Relaxed structures: Cmcm YGe3(001) on Fm-3m ScSb(100)

2 cells of YGe3(001) on 5 of ScSb(100), with [100] along [011]; the film is strained by +3.8% and −1.4% in the plane and −0.6% along its normal. The learned potential PET-MAD placed the film on the substrate, for up to three pairs of terminations. DFT then relaxed up to 6 Å on each side of the interface, with the rest of the substrate held and the rest of the film rigid, and the same atoms of each slab alone.

The interface (36 Ge, 20 Sb, 20 Sc and 12 Y atoms), relaxed in r2SCAN+rVV10:
88
Lattice="4.152 0 0 0 20.7598 0 0 0 34.56" pbc="T T F"
Sb 4.152 0.005 6.594
Sb 4.152 4.157 6.594
Sb 4.152 8.309 6.594
Sb 4.152 12.461 6.594
Sb 4.152 16.613 6.594
Sc 2.073 2.085 6.892
Sc 2.073 6.237 6.892
Sc 2.073 10.389 6.892
Sc 2.073 14.541 6.892
Sc 2.073 18.693 6.892
Sc 0.001 0.003 9.629
Sc 0.001 4.155 9.629
Sc 0.001 8.307 9.629
Sc 0.001 12.459 9.629
Sc 0.001 16.611 9.629
Sb 2.076 2.079 9.72
Sb 2.076 6.231 9.72
Sb 2.076 10.383 9.72
Sb 2.076 14.535 9.72
Sb 2.076 18.687 9.72
Sc 2.074 2.053 12.549
Sb 4.149 16.627 12.496
Sb 4.15 4.167 12.619
Sb 4.149 12.448 12.587
Sc 2.073 14.528 12.569
Sc 2.074 18.737 12.582
Sb 4.151 0.022 12.652
Sc 2.073 6.273 12.717
Sc 2.074 10.373 12.664
Sb 4.15 8.307 12.786
Sc 4.142 16.663 15.316
Sb 2.067 14.587 15.432
Sb 2.069 1.652 15.548
Sc 4.145 3.707 15.45
Sc 4.144 12.554 15.533
Sb 2.066 18.65 15.524
Sb 2.068 10.518 15.63
Sb 2.068 6.01 15.786
Sc 4.143 8.513 15.99
Sc 4.141 20.387 16.625
Ge 2.063 3.238 17.903
Ge 2.064 7.804 17.9
Ge 4.136 17.859 17.982
Ge 4.131 10.946 18.076
Y 4.139 5.394 18.219
Y 2.059 15.668 18.209
Ge 2.06 0.78 18.304
Ge 4.133 13.424 18.424
Ge 4.135 0.537 19.893
Ge 2.063 10.841 19.891
Ge 4.133 3.03 20.032
Ge 2.062 6.266 20.034
Y 4.138 8.706 19.959
Ge 2.055 13.284 20.036
Y 2.058 19.069 19.986
Ge 4.135 16.582 20.107
Ge 2.06 3.039 21.814
Ge 2.058 0.586 22.046
Y 4.137 5.289 21.995
Ge 2.059 7.837 21.977
Ge 4.126 10.947 21.983
Y 2.059 15.623 22.024
Ge 4.133 18.195 21.985
Ge 4.136 13.395 22.069
Ge 4.132 0.509 23.709
Ge 2.056 10.889 23.709
Ge 4.135 2.977 23.864
Ge 2.06 6.172 23.914
Y 4.132 8.683 23.928
Ge 2.059 13.357 23.864
Ge 4.136 16.552 23.914
Y 2.056 19.062 23.928
Ge 2.062 3.057 25.778
Ge 4.138 13.436 25.778
Ge 2.058 7.689 25.872
Ge 4.134 18.069 25.872
Ge 2.061 0.584 25.983
Y 4.136 5.267 25.978
Ge 4.137 10.964 25.983
Y 2.06 15.647 25.978
Ge 4.144 2.742 27.47
Ge 2.068 13.122 27.47
Ge 4.136 0.352 27.66
Ge 2.06 10.732 27.66
Y 4.134 8.583 27.812
Y 2.058 18.963 27.812
Ge 2.059 6.432 27.989
Ge 4.135 16.812 27.989

The strained slab of Cmcm YGe3(001) alone (36 Ge and 12 Y atoms), relaxed in r2SCAN+rVV10:
48
Lattice="4.152 0 0 0 20.7598 0 0 0 24" pbc="T T F"
Ge 2.049 7.523 7.008
Ge 4.121 17.903 7.008
Y 4.125 5.412 7.099
Y 2.045 15.792 7.099
Ge 2.045 3.234 7.257
Ge 4.113 13.614 7.258
Ge 2.05 0.835 7.359
Ge 4.13 11.215 7.359
Ge 4.126 0.474 8.943
Ge 4.117 2.951 8.934
Ge 2.055 10.854 8.943
Ge 2.027 13.331 8.933
Y 4.127 8.698 8.977
Y 2.048 19.077 8.977
Ge 2.05 6.217 9.1
Ge 4.123 16.597 9.1
Ge 2.046 0.594 11.038
Y 4.125 5.258 11.033
Ge 2.048 7.817 11.012
Ge 4.119 10.974 11.038
Y 2.049 15.638 11.033
Ge 4.123 18.197 11.012
Ge 2.051 3.036 11.166
Ge 4.13 13.416 11.166
Ge 4.122 0.512 12.748
Ge 2.046 10.892 12.748
Ge 4.125 2.98 12.902
Ge 2.049 13.36 12.902
Ge 2.05 6.176 12.953
Y 4.122 8.686 12.966
Ge 4.126 16.555 12.953
Y 2.046 19.066 12.966
Ge 2.052 3.06 14.816
Ge 4.128 13.439 14.816
Ge 2.048 7.692 14.91
Ge 4.124 18.072 14.91
Ge 2.051 0.588 15.021
Y 4.126 5.27 15.016
Ge 4.127 10.967 15.021
Y 2.05 15.65 15.016
Ge 4.134 2.745 16.509
Ge 2.058 13.125 16.509
Ge 4.125 0.355 16.699
Ge 2.049 10.735 16.699
Y 4.124 8.586 16.85
Y 2.048 18.966 16.85
Ge 2.049 6.435 17.028
Ge 4.125 16.815 17.028
